Relaxed structures from a DFT study of the reaction SiH2Cl2(g) → SiH2Cl* + Cl* (dissociative adsorption; SiH2Cl goes to the Si rest atom and Cl to the Si adatom) at an adatom and the nearest rest atom (bare Si and bare Si) on clean Si(111)-2×2 with adatoms

They can include metastable forms and reference structures, such as a clean host or a free molecule. Learned potentials proposed many of the starting structures, and made any amorphous part.

A slab (Cl2H14Si100), relaxed in r2SCAN+rVV10 with the first 36 atoms held:
116
Lattice="13.3149 0 0 6.6575 11.5311 0 0 0 30" pbc="T T F"
H 0 0 6
H 6.657 0 6
H 3.329 1.922 6
H 9.986 1.922 6
H 6.658 3.844 6
H 13.315 3.844 6
H 3.329 5.766 6
H 9.986 5.766 6
H 6.657 7.687 6
H 13.315 7.687 6
H 9.986 9.609 6
H 16.644 9.609 6
Si 0 0 7.49
Si 6.657 0 7.49
Si 3.329 1.922 7.49
Si 9.986 1.922 7.49
Si 6.658 3.844 7.49
Si 13.315 3.844 7.49
Si 3.329 5.766 7.49
Si 9.986 5.766 7.49
Si 6.657 7.687 7.49
Si 13.315 7.687 7.49
Si 9.986 9.609 7.49
Si 16.644 9.609 7.49
Si 2.219 0 8.275
Si 8.877 0 8.275
Si 5.548 1.922 8.275
Si 12.205 1.922 8.275
Si 2.219 3.844 8.275
Si 8.877 3.844 8.275
Si 5.548 5.766 8.275
Si 12.205 5.766 8.275
Si 8.877 7.687 8.275
Si 15.534 7.687 8.275
Si 5.548 9.609 8.275
Si 12.205 9.609 8.275
Si 2.215 0.006 10.637
Si 5.548 1.922 10.589
Si 12.213 1.922 10.636
Si 2.216 3.838 10.637
Si 8.873 3.851 10.637
Si 5.555 5.766 10.637
Si 12.206 5.766 10.589
Si 8.873 7.681 10.637
Si 15.531 7.694 10.637
Si 5.548 9.609 10.589
Si 12.213 9.61 10.636
Si 15.53 11.525 10.637
Si 4.45 0.021 11.394
Si 7.744 1.922 11.395
Si 4.451 3.823 11.395
Si 11.108 3.864 11.393
Si 14.402 5.766 11.394
Si 4.451 7.708 11.395
Si 11.108 7.667 11.393
Si 7.744 9.609 11.395
Si 17.765 11.51 11.393
Si 1.11 1.922 11.458
Si 7.767 5.766 11.461
Si 14.424 9.609 11.458
Si 4.476 0.067 13.747
Si 7.69 1.923 13.749
Si 4.477 3.777 13.748
Si 11.134 3.91 13.746
Si 14.349 5.766 13.747
Si 11.135 7.621 13.746
Si 4.477 7.754 13.749
Si 7.69 9.609 13.749
Si 17.792 11.464 13.746
Si 1.109 1.923 13.833
Si 7.764 5.766 13.837
Si 14.424 9.61 13.833
Si 9.987 1.921 14.171
Si 3.329 5.765 14.175
Si 9.987 9.609 14.172
Si 0.004 0.008 14.654
Si 3.32 1.922 14.654
Si 6.66 3.85 14.66
Si 13.319 3.838 14.654
Si 9.978 5.766 14.652
Si 6.66 7.682 14.661
Si 13.319 7.694 14.654
Si 16.635 9.61 14.654
Si 13.319 11.525 14.654
Si 9.986 1.929 16.446
Si 3.332 5.772 16.449
Si 9.985 9.615 16.447
Si 6.584 0.129 17.056
Si 3.472 1.925 17.056
Si 6.583 3.721 17.063
Si 13.243 3.972 17.057
Si 10.131 5.769 17.052
Si 13.242 7.565 17.057
Si 6.584 7.816 17.065
Si 16.787 9.615 17.054
Si 19.898 11.409 17.054
Si 8.931 0.1 17.57
Si 12.096 1.925 17.571
Si 8.931 3.752 17.567
Si 2.276 3.943 17.572
Si 5.44 5.768 17.583
Si 15.59 7.596 17.572
Si 8.932 7.786 17.569
Si 12.096 9.612 17.571
Si 8.93 11.438 17.571
Si 5.544 1.921 18.171
Si 12.203 5.768 18.167
Si 18.858 9.617 18.17
Si 9.985 1.928 18.852
Si 3.332 5.768 18.856
Si 9.985 9.608 18.854
H 9.338 5.817 20.435
Cl 7.052 4.138 20.928
Cl 7.047 7.47 20.972
Si 8.167 5.801 21.336
H 8.535 5.781 22.762

A slab (Cl2H14Si100), relaxed in r2SCAN+rVV10 with the first 36 atoms held:
116
Lattice="13.3149 0 0 6.6575 11.5311 0 0 0 30" pbc="T T F"
H 0 0 6
H 6.657 0 6
H 3.329 1.922 6
H 9.986 1.922 6
H 6.658 3.844 6
H 13.315 3.844 6
H 3.329 5.766 6
H 9.986 5.766 6
H 6.657 7.687 6
H 13.315 7.687 6
H 9.986 9.609 6
H 16.644 9.609 6
Si 0 0 7.49
Si 6.657 0 7.49
Si 3.329 1.922 7.49
Si 9.986 1.922 7.49
Si 6.658 3.844 7.49
Si 13.315 3.844 7.49
Si 3.329 5.766 7.49
Si 9.986 5.766 7.49
Si 6.657 7.687 7.49
Si 13.315 7.687 7.49
Si 9.986 9.609 7.49
Si 16.644 9.609 7.49
Si 2.219 0 8.275
Si 8.877 0 8.275
Si 5.548 1.922 8.275
Si 12.205 1.922 8.275
Si 2.219 3.844 8.275
Si 8.877 3.844 8.275
Si 5.548 5.766 8.275
Si 12.205 5.766 8.275
Si 8.877 7.687 8.275
Si 15.534 7.687 8.275
Si 5.548 9.609 8.275
Si 12.205 9.609 8.275
Si 2.216 0.007 10.637
Si 5.548 1.922 10.589
Si 12.213 1.922 10.637
Si 2.215 3.838 10.636
Si 8.874 3.85 10.637
Si 5.556 5.766 10.637
Si 12.206 5.766 10.589
Si 8.874 7.682 10.636
Si 15.531 7.694 10.637
Si 5.549 9.609 10.589
Si 12.214 9.609 10.637
Si 15.532 11.524 10.636
Si 4.451 0.021 11.395
Si 7.744 1.921 11.393
Si 4.45 3.823 11.392
Si 11.109 3.865 11.394
Si 14.402 5.766 11.395
Si 4.451 7.708 11.396
Si 11.109 7.667 11.395
Si 7.744 9.609 11.396
Si 17.766 11.51 11.394
Si 1.11 1.922 11.459
Si 7.768 5.767 11.457
Si 14.425 9.609 11.461
Si 4.478 0.067 13.749
Si 7.694 1.921 13.745
Si 4.476 3.778 13.744
Si 11.135 3.912 13.747
Si 14.349 5.767 13.749
Si 11.135 7.621 13.749
Si 4.477 7.755 13.75
Si 7.692 9.61 13.75
Si 17.793 11.464 13.747
Si 14.423 1.923 13.834
Si 7.769 5.769 13.832
Si 14.425 9.61 13.836
Si 9.99 1.923 14.174
Si 3.33 5.765 14.174
Si 9.988 9.609 14.176
Si 6.663 3.852 14.642
Si 0.004 0.007 14.658
Si 3.321 1.923 14.653
Si 13.319 3.838 14.656
Si 9.979 5.766 14.657
Si 6.662 7.682 14.658
Si 13.32 7.695 14.658
Si 16.637 9.61 14.659
Si 13.32 11.526 14.658
Si 9.982 1.924 16.445
Si 16.642 5.773 16.45
Si 9.983 9.614 16.451
Si 6.585 3.725 17.035
Si 6.589 0.124 17.061
Si 3.467 1.927 17.054
Si 13.239 3.973 17.059
Si 10.13 5.768 17.06
Si 13.239 7.563 17.061
Si 6.585 7.817 17.061
Si 16.789 9.615 17.061
Si 19.897 11.407 17.06
Si 8.934 0.101 17.581
Si 12.093 1.924 17.572
Si 8.929 3.749 17.571
Si 15.586 3.943 17.573
Si 5.439 5.767 17.57
Si 15.588 7.598 17.574
Si 8.931 7.785 17.576
Si 12.094 9.611 17.577
Si 8.929 11.439 17.575
Si 5.548 1.931 18.15
Si 12.203 5.767 18.177
Si 18.862 9.611 18.178
Si 9.98 1.927 18.855
Si 16.642 5.767 18.853
Si 9.986 9.611 18.856
H 7.059 4.16 19.95
Si 6.628 3.593 21.241
H 5.182 3.344 21.344
Cl 7.65 1.848 21.575
Cl 7.149 4.94 22.693

A slab (Cl2H14Si100), relaxed in r2SCAN+rVV10 with the first 36 atoms held:
116
Lattice="13.3149 0 0 6.6575 11.5311 0 0 0 30" pbc="T T F"
H 0 0 6
H 6.657 0 6
H 3.329 1.922 6
H 9.986 1.922 6
H 6.658 3.844 6
H 13.315 3.844 6
H 3.329 5.766 6
H 9.986 5.766 6
H 6.657 7.687 6
H 13.315 7.687 6
H 9.986 9.609 6
H 16.644 9.609 6
Si 0 0 7.49
Si 6.657 0 7.49
Si 3.329 1.922 7.49
Si 9.986 1.922 7.49
Si 6.658 3.844 7.49
Si 13.315 3.844 7.49
Si 3.329 5.766 7.49
Si 9.986 5.766 7.49
Si 6.657 7.687 7.49
Si 13.315 7.687 7.49
Si 9.986 9.609 7.49
Si 16.644 9.609 7.49
Si 2.219 0 8.275
Si 8.877 0 8.275
Si 5.548 1.922 8.275
Si 12.205 1.922 8.275
Si 2.219 3.844 8.275
Si 8.877 3.844 8.275
Si 5.548 5.766 8.275
Si 12.205 5.766 8.275
Si 8.877 7.687 8.275
Si 15.534 7.687 8.275
Si 5.548 9.609 8.275
Si 12.205 9.609 8.275
Si 2.215 0.007 10.636
Si 5.548 1.923 10.589
Si 12.213 1.922 10.637
Si 2.216 3.838 10.637
Si 8.874 3.85 10.636
Si 5.556 5.766 10.637
Si 12.206 5.766 10.589
Si 8.873 7.681 10.637
Si 15.53 7.694 10.637
Si 5.547 9.609 10.588
Si 12.213 9.61 10.637
Si 15.53 11.525 10.637
Si 4.45 0.021 11.394
Si 7.743 1.923 11.394
Si 4.45 3.824 11.395
Si 11.108 3.865 11.394
Si 14.401 5.766 11.396
Si 4.45 7.708 11.394
Si 11.108 7.667 11.395
Si 7.743 9.61 11.393
Si 17.765 11.511 11.394
Si 1.11 1.923 11.459
Si 7.768 5.765 11.459
Si 14.425 9.609 11.46
Si 4.476 0.068 13.746
Si 7.691 1.923 13.746
Si 4.477 3.779 13.749
Si 11.134 3.911 13.747
Si 14.347 5.766 13.75
Si 11.134 7.621 13.748
Si 4.476 7.754 13.747
Si 7.69 9.61 13.745
Si 17.791 11.467 13.746
Si 1.11 1.924 13.835
Si 7.768 5.765 13.834
Si 14.423 9.61 13.836
Si 9.986 1.924 14.174
Si 3.328 5.767 14.176
Si 9.986 9.61 14.169
Si 0.004 0.009 14.653
Si 3.321 1.923 14.657
Si 13.318 3.838 14.658
Si 6.662 3.85 14.657
Si 9.979 5.765 14.658
Si 6.662 7.68 14.652
Si 13.318 7.695 14.658
Si 16.636 9.61 14.654
Si 13.318 11.527 14.655
Si 9.984 1.923 16.445
Si 9.978 9.612 16.442
Si 16.639 5.774 16.452
Si 6.583 0.126 17.055
Si 3.477 1.925 17.059
Si 6.582 3.715 17.059
Si 13.24 3.971 17.062
Si 10.132 5.765 17.06
Si 13.239 7.564 17.061
Si 6.588 7.808 17.053
Si 16.789 9.613 17.053
Si 19.901 11.41 17.053
Si 8.929 0.096 17.571
Si 12.091 1.921 17.574
Si 8.929 3.747 17.575
Si 15.588 3.941 17.572
Si 5.437 5.765 17.571
Si 15.585 7.6 17.581
Si 8.933 7.783 17.571
Si 12.091 9.611 17.559
Si 8.931 11.439 17.57
Si 5.549 1.919 18.18
Si 12.205 5.767 18.179
Si 5.554 9.608 18.158
Si 9.989 9.612 18.848
Si 9.978 1.915 18.854
Si 3.329 5.767 18.855
H 16.77 9.973 20.264
Cl 13.909 9.906 20.611
Si 15.798 10.175 21.355
Cl 9.339 0.553 22.069
H 15.983 9.249 22.484
